Relaxed structures from a DFT study of these cases:
- rutile TiO2 with 2 Ta for Ti and 2 N for O in 8 formula units; lowest arrangement found, stress-free
- anatase TiO2 with 2 Ta for Ti and 2 N for O in 8 formula units; lowest arrangement found, stress-free
- α-PbO2-type TiO2 with 2 Ta for Ti and 2 N for O in 8 formula units; lowest arrangement found, stress-free

They can include metastable forms, forms that only their symmetry keeps from distorting, and reference structures, such as a clean host or a free molecule. Many lattices were held, and may come from another functional. Learned potentials proposed many of the starting structures, and made any amorphous part.

A crystal, started in the rutile structure (2 N, 14 O, 2 Ta and 6 Ti atoms), loosely relaxed in PBEsol with the lattice free:
24
Lattice="4.6563 4.6532 0.0004 4.6509 -4.6478 0.001 -4.6545 -0.0024 -5.9766" pbc="T T T"
Ti 4.663 -0.038 -5.874
O 0.922 -0.885 -4.499
O 3.731 0.892 -4.468
O -0.908 0.951 -4.476
Ta 2.285 2.362 -4.547
N 0.866 3.748 -4.464
Ti 2.365 -2.295 -4.42
O 1.397 -3.201 -3.036
O 3.196 -1.394 -2.997
Ta -0.005 -0.017 -2.978
Ti 4.737 0.058 -3.017
O 3.254 3.218 -2.975
O 1.425 1.386 -2.931
O 3.704 -3.727 -1.535
Ti 2.401 -2.287 -1.477
O 0.882 -0.917 -1.478
O 5.57 -0.887 -1.517
O 3.74 0.942 -1.469
Ti 2.327 2.269 -1.375
Ti 4.62 -0.062 -0.101
O 6.05 -3.218 -0.005
N 3.251 -1.408 -0.018
O 7.855 -1.404 -0.008
O 6.08 1.404 -0.029

A crystal, started in the rutile structure (2 N, 14 O, 2 Ta and 6 Ti atoms), loosely relaxed in PBEsol with the lattice free:
24
Lattice="4.6488 4.6517 0.0026 4.6556 -4.6585 -0.0073 -4.6492 -0.003 -5.9825" pbc="T T T"
O 1.418 1.391 -5.969
O 3.211 -1.416 -5.948
Ti 4.634 -0.038 -5.87
Ti 2.301 -2.35 -4.614
O 0.888 -0.939 -4.504
O -0.963 0.909 -4.489
O 3.761 0.899 -4.492
N 0.905 3.759 -4.493
Ti 2.247 2.349 -4.412
Ti 4.676 -0.039 -3.092
O 1.392 -3.22 -3.003
O 3.217 -1.4 -2.988
Ta 0.028 0.05 -3.049
N 1.434 1.414 -2.97
O 3.239 3.21 -2.975
O 3.694 -3.762 -1.53
Ta 2.312 -2.33 -1.506
O 0.872 -0.936 -1.486
O 5.569 -0.89 -1.493
Ti 2.35 2.267 -1.546
O 3.746 0.926 -1.442
Ti 4.66 -0.042 -0.14
O 6.053 -3.22 -0.018
O 3.263 -1.417 -0.034

A crystal, started in the rutile structure (2 N, 14 O, 2 Ta and 6 Ti atoms), loosely relaxed in PBEsol with the lattice free:
24
Lattice="4.6416 4.6383 0.0023 4.6629 -4.6596 0.0031 -4.6558 0.0112 -5.9701" pbc="T T T"
Ta 0.031 -0.019 -5.962
O -1.451 -1.391 -5.939
O 1.385 1.441 -5.901
O 3.746 0.923 -4.477
O 0.903 3.764 -4.46
Ta 2.351 -2.266 -4.41
N 0.883 -0.923 -4.437
O -0.927 0.893 -4.444
Ti 2.221 2.4 -4.448
Ti 4.553 0.022 -3.061
Ti 0.047 -0.072 -2.977
O 1.403 1.436 -2.969
O 3.199 3.232 -2.97
O 1.442 -3.255 -2.933
N 3.269 -1.418 -2.908
Ti 2.386 -2.33 -1.505
O 0.881 -0.905 -1.465
O 5.598 -0.916 -1.464
O 3.741 0.942 -1.508
Ti 2.328 2.327 -1.527
O 3.734 -3.748 -1.423
Ti 4.673 -4.591 -0.051
O 1.428 1.385 -0.029
O 3.252 3.211 -0.007

A crystal, started in the rutile structure (2 N, 14 O, 2 Ta and 6 Ti atoms), loosely relaxed in PBEsol with the lattice free:
24
Lattice="4.6606 4.6656 -0.0017 4.6437 -4.6487 0.0007 -4.6515 -0.0069 -5.9731" pbc="T T T"
Ta -0.031 -0.052 -5.965
O 0.936 -0.886 -4.475
O -0.911 0.959 -4.524
Ta 2.349 2.337 -4.483
O 0.886 3.741 -4.476
Ti 2.409 -2.277 -4.443
O 3.718 0.899 -4.435
O 1.416 -3.251 -3.049
O 3.237 -1.428 -3
Ti 4.75 0.094 -3.042
O 3.227 3.261 -2.997
Ti 0.006 -0.039 -2.878
O 1.389 1.432 -2.947
O 3.724 -3.774 -1.493
Ti 2.312 -2.23 -1.501
N 0.876 -0.919 -1.485
O 5.581 -0.877 -1.536
O 3.752 0.951 -1.526
Ti 2.281 2.27 -1.42
Ti -0.008 -0.027 -0.097
O 6.044 -3.208 -0.011
N 3.237 -1.43 -0.024
O 7.845 -1.406 -0.007
O 6.078 1.413 -0.02

A crystal, started in the rutile structure (2 N, 14 O, 2 Ta and 6 Ti atoms), loosely relaxed in PBEsol with the lattice free:
24
Lattice="4.6547 4.6556 0.0023 4.6463 -4.6472 -0.0004 -4.6517 -0.006 -5.9657" pbc="T T T"
Ta 0.023 -4.617 -5.955
Ta 2.291 -2.333 -4.511
O 0.903 -0.848 -4.502
O 3.707 0.924 -4.481
O -0.906 0.952 -4.5
Ti 2.23 2.376 -4.465
N 0.892 3.75 -4.467
O 1.382 -3.183 -2.997
O 3.21 -1.358 -2.96
Ti -0.073 -0.062 -3.037
Ti 4.658 -0.004 -3.031
O 1.424 1.435 -3.006
O 3.25 3.262 -3.048
O 3.686 -3.714 -1.589
O 0.874 -0.899 -1.556
Ti 2.381 -2.287 -1.451
O 5.552 -0.846 -1.511
O 3.743 0.957 -1.468
Ti 2.292 2.264 -1.533
N 6.032 -3.167 -0.065
O 7.849 -1.362 -0.054
Ti 4.681 0.046 -0.111
O 3.242 -1.395 -0.042
O 6.075 1.447 -0.036

A crystal, started in the rutile structure (2 N, 14 O, 2 Ta and 6 Ti atoms), relaxed in PBEsol with the lattice free:
24
Lattice="4.6537 4.6533 -0.0058 4.6581 -4.6577 -0.0011 -4.6514 0.0053 -5.9617" pbc="T T T"
O 1.39 1.325 -5.956
O 1.317 -3.311 -5.949
N -1.475 -1.537 -5.942
Ta 2.304 -2.446 -4.465
O 3.681 0.79 -4.456
Ti 2.324 2.228 -4.525
O 0.831 3.642 -4.458
O 0.879 -0.964 -4.436
N -0.939 0.849 -4.432
Ti 4.651 -0.116 -3.077
O 1.316 -3.323 -2.986
Ti -0.045 0.012 -2.983
O 3.189 3.135 -2.982
O 3.159 -1.475 -2.939
O 1.372 1.324 -2.919
Ti 2.31 2.288 -1.598
O 3.683 -3.851 -1.482
O 5.539 -0.988 -1.529
O 3.689 0.86 -1.486
Ti 2.236 -2.335 -1.41
O 0.832 -1.004 -1.43
Ti 4.576 4.61 -0.067
O 7.807 -1.48 -0.011
Ta 4.533 -0.104 -0.009

A crystal, started in the rutile structure (2 N, 14 O, 2 Ta and 6 Ti atoms), relaxed in r2SCAN+rVV10 with the lattice free:
24
Lattice="4.6455 4.6448 -0.004 4.6483 -4.6476 -0.0014 -4.6435 0.0031 -5.9824" pbc="T T T"
O 1.318 -3.304 -5.975
N -1.47 -1.533 -5.966
Ta -0.118 -0.091 -5.984
O 1.388 1.322 -5.977
Ta 2.296 -2.442 -4.477
O 0.877 -0.962 -4.456
O 3.672 0.791 -4.474
Ti 2.322 2.232 -4.534
O 0.827 3.638 -4.475
N -0.939 0.848 -4.448
Ti 4.627 -0.101 -3.078
O 1.311 -3.315 -3.002
O 3.152 -1.47 -2.954
Ti -0.053 0.005 -2.985
O 3.182 3.128 -2.99
O 1.369 1.319 -2.932
Ti 2.285 2.282 -1.597
O 3.674 -3.843 -1.488
O 5.529 -0.984 -1.536
O 3.686 0.856 -1.494
Ti 2.251 -2.342 -1.409
O 0.83 -1.005 -1.44
Ti 4.577 4.576 -0.058
O 7.794 -1.475 -0.01

A crystal, started in the rutile structure (2 N, 14 O, 2 Ta and 6 Ti atoms), relaxed in LDA with the lattice free:
24
Lattice="4.6147 4.6137 -0.0034 4.6171 -4.6161 -0.0008 -4.6132 0.0029 -5.9222" pbc="T T T"
N -1.461 -1.523 -5.903
Ta -0.116 -0.091 -5.923
O 1.377 1.313 -5.914
Ti 2.295 2.221 -4.483
Ta 2.278 -2.427 -4.433
O 0.873 -0.957 -4.404
N -0.931 0.843 -4.395
O 3.648 0.79 -4.43
O 0.824 3.614 -4.434
O 1.301 -3.294 -2.962
Ti 4.585 -0.097 -3.044
O 3.164 3.113 -2.962
O 3.137 -1.455 -2.919
Ti -0.053 -0.009 -2.947
O 1.359 1.31 -2.907
Ti 2.265 2.266 -1.581
O 3.648 -3.812 -1.47
O 5.495 -0.978 -1.523
O 3.66 0.854 -1.49
Ti 2.239 -2.336 -1.398
O 0.828 -0.998 -1.427
Ti 4.545 4.542 -0.052
O 5.922 -3.285 -0.003
O 7.747 -1.461 -0.014

A crystal, started in the columbite structure (2 N, 14 O, 2 Ta and 6 Ti atoms), loosely relaxed in PBEsol with the lattice free:
24
Lattice="0.0011 0.0166 4.9439 4.5945 5.5556 0.0196 -4.6032 5.5629 0.0175" pbc="T T T"
O -1.224 2.122 0.422
O -1.023 4.854 0.413
O 3.566 4.909 0.407
O -1.252 7.709 0.416
Ti -0.084 0.974 1.233
Ti 2.285 3.809 1.194
Ti -2.36 3.716 1.314
Ta 0.053 6.532 1.298
O 1.233 2.149 2.04
O -3.553 4.931 2.106
O 1.077 4.899 2.064
N 1.282 7.744 2.124
O -1.223 3.435 2.905
N -1.047 6.177 2.914
O 3.564 6.222 2.882
O -1.264 9.03 2.89
Ti -0.093 4.634 3.744
Ta -2.321 7.389 3.681
Ti 2.315 7.406 3.693
Ti 0.028 10.142 3.723
O 1.284 3.485 4.559
O -3.573 6.229 4.567
O 1.102 6.227 4.557
O 1.253 9.052 4.592

A crystal, started in the columbite structure (2 N, 14 O, 2 Ta and 6 Ti atoms), loosely relaxed in PBEsol with the lattice free:
24
Lattice="-0.0002 0.0132 4.9466 4.6018 5.5567 0.0146 -4.59 5.547 0.015" pbc="T T T"
O -1.238 2.1 0.431
O -1.063 4.826 0.436
O 3.53 4.869 0.392
O -1.307 7.666 0.42
Ti 0.039 0.956 1.191
Ti 2.241 3.744 1.195
Ti -2.399 3.717 1.304
Ta -0.089 6.491 1.356
O 1.212 2.111 2.066
O -3.586 4.897 2.091
O 1.024 4.862 2.093
N 1.227 7.716 2.099
O -1.26 3.396 2.91
O 3.55 6.167 2.879
O -1.285 8.994 2.898
N -1.105 6.158 2.973
Ti -0.099 4.593 3.749
Ta 2.284 7.348 3.707
Ti -2.339 7.368 3.7
Ti -0.056 10.097 3.729
O 1.231 3.464 4.579
O -3.583 6.205 4.566
O 1.052 6.17 4.593
O 1.244 8.998 4.584

A crystal, started in the columbite structure (TaTi3NO7), loosely relaxed in PBEsol with the lattice free:
{"group": "P2_1", "cell": {"a": 7.197, "b": 4.936, "c": 7.228, "beta": 100.81}, "sites": [["N", "2a", 0.0593, 0.0894, 0.4166], ["O", "2a", 0.0527, 0.4215, 0.9283], ["O", "2a", 0.1753, 0.5854, 0.2997], ["O", "2a", 0.1792, 0.9195, 0.8131], ["O", "2a", 0.331, 0.083, 0.1933], ["O", "2a", 0.3317, 0.427, 0.6974], ["O", "2a", 0.4454, 0.5861, 0.0773], ["O", "2a", 0.4475, 0.9259, 0.577], ["Ta", "2a", 0.0849, 0.2552, 0.6616], ["Ti", "2a", 0.0908, 0.2337, 0.1664], ["Ti", "2a", 0.4113, 0.7557, 0.3407], ["Ti", "2a", 0.417, 0.7576, 0.8429]]}

A crystal, started in the columbite structure (2 N, 14 O, 2 Ta and 6 Ti atoms), loosely relaxed in PBEsol with the lattice free:
24
Lattice="0.0224 -0.0089 4.9464 4.5921 5.5535 0.0108 -4.6007 5.5607 -0.0309" pbc="T T T"
O -1.232 2.112 0.402
O -1.053 4.92 0.402
O 3.543 4.917 0.423
O -1.236 7.669 0.392
Ti -2.325 3.699 1.165
Ti 2.271 3.696 1.185
Ti -0.008 1.015 1.274
Ti -0.012 6.572 1.264
O -3.521 4.909 2.031
O 1.275 2.098 2.085
O 1.076 4.906 2.052
O 1.271 7.655 2.075
O -1.007 6.239 2.849
O -1.223 8.969 2.841
O -1.219 3.412 2.851
O 3.589 6.236 2.87
Ta 0.031 4.575 3.708
Ti -2.335 7.422 3.734
Ta 0.027 10.132 3.698
Ti 2.262 7.418 3.754
O -3.531 6.209 4.521
O 1.065 6.206 4.542
N 1.299 8.947 4.542
N 1.304 3.39 4.552

A crystal, started in the columbite structure (TaTi3NO7), loosely relaxed in PBEsol with the lattice free:
{"group": "Cc", "cell": {"a": 9.2, "b": 11.095, "c": 4.946, "beta": 90.8}, "sites": [["N", "4a", 0.3862, 0.0564, 0.5706], ["O", "4a", 0.1089, 0.0584, 0.9264], ["O", "4a", 0.1192, 0.4407, 0.41], ["O", "4a", 0.1332, 0.1913, 0.4176], ["O", "4a", 0.1385, 0.3104, 0.9211], ["O", "4a", 0.3619, 0.3095, 0.586], ["O", "4a", 0.3663, 0.1944, 0.0834], ["O", "4a", 0.386, 0.4419, 0.0812], ["Ta", "4a", 0.2528, 0.1593, 0.7543], ["Ti", "4a", 0.2447, 0.3403, 0.2435], ["Ti", "4a", 0.4927, 0.4127, 0.7562], ["Ti", "4a", 0.4953, 0.0783, 0.2544]]}

A crystal, started in the columbite structure (TaTi3NO7), relaxed in PBEsol with the lattice free:
{"group": "P-1", "cell": {"a": 4.946, "b": 7.194, "c": 7.214, "alpha": 100.76, "beta": 90.46, "gamma": 90.26}, "sites": [["N", "2i", 0.0751, 0.6949, 0.0838], ["O", "2i", 0.0782, 0.9209, 0.8024], ["O", "2i", 0.0863, 0.1927, 0.5747], ["O", "2i", 0.0867, 0.4236, 0.3114], ["O", "2i", 0.4167, 0.6998, 0.5772], ["O", "2i", 0.4181, 0.9253, 0.3085], ["O", "2i", 0.4204, 0.1935, 0.0763], ["O", "2i", 0.4249, 0.421, 0.8011], ["Ta", "2i", 0.243, 0.6618, 0.8391], ["Ti", "2i", 0.237, 0.6716, 0.3297], ["Ti", "2i", 0.2402, 0.1635, 0.8349], ["Ti", "2i", 0.2629, 0.1602, 0.342]]}

A crystal, started in the columbite structure (TaTi3NO7), loosely relaxed in r2SCAN+rVV10 with the lattice free:
{"group": "P-1", "cell": {"a": 4.95, "b": 7.193, "c": 7.217, "alpha": 100.84, "beta": 90.46, "gamma": 90.19}, "sites": [["N", "2i", 0.0754, 0.6949, 0.0837], ["O", "2i", 0.0785, 0.9205, 0.8026], ["O", "2i", 0.0851, 0.4238, 0.3118], ["O", "2i", 0.0854, 0.1921, 0.5748], ["O", "2i", 0.4181, 0.6986, 0.5769], ["O", "2i", 0.4184, 0.9255, 0.3097], ["O", "2i", 0.4202, 0.1928, 0.0766], ["O", "2i", 0.4249, 0.4211, 0.8022], ["Ta", "2i", 0.2432, 0.6625, 0.8403], ["Ti", "2i", 0.2382, 0.6706, 0.3309], ["Ti", "2i", 0.2398, 0.1636, 0.8351], ["Ti", "2i", 0.2625, 0.16, 0.3424]]}

A crystal, started in the columbite structure (TaTi3NO7), loosely relaxed in LDA with the lattice free:
{"group": "P-1", "cell": {"a": 4.911, "b": 7.129, "c": 7.158, "alpha": 100.64, "beta": 90.46, "gamma": 90.42}, "sites": [["N", "2i", 0.0728, 0.6939, 0.0844], ["O", "2i", 0.078, 0.9205, 0.8027], ["O", "2i", 0.0871, 0.192, 0.5745], ["O", "2i", 0.0887, 0.423, 0.3126], ["O", "2i", 0.4154, 0.6994, 0.5775], ["O", "2i", 0.4179, 0.9251, 0.3086], ["O", "2i", 0.421, 0.1933, 0.0765], ["O", "2i", 0.4264, 0.4197, 0.801], ["Ta", "2i", 0.2417, 0.6604, 0.8395], ["Ti", "2i", 0.237, 0.6732, 0.3309], ["Ti", "2i", 0.242, 0.1634, 0.8344], ["Ti", "2i", 0.2622, 0.1613, 0.3413]]}
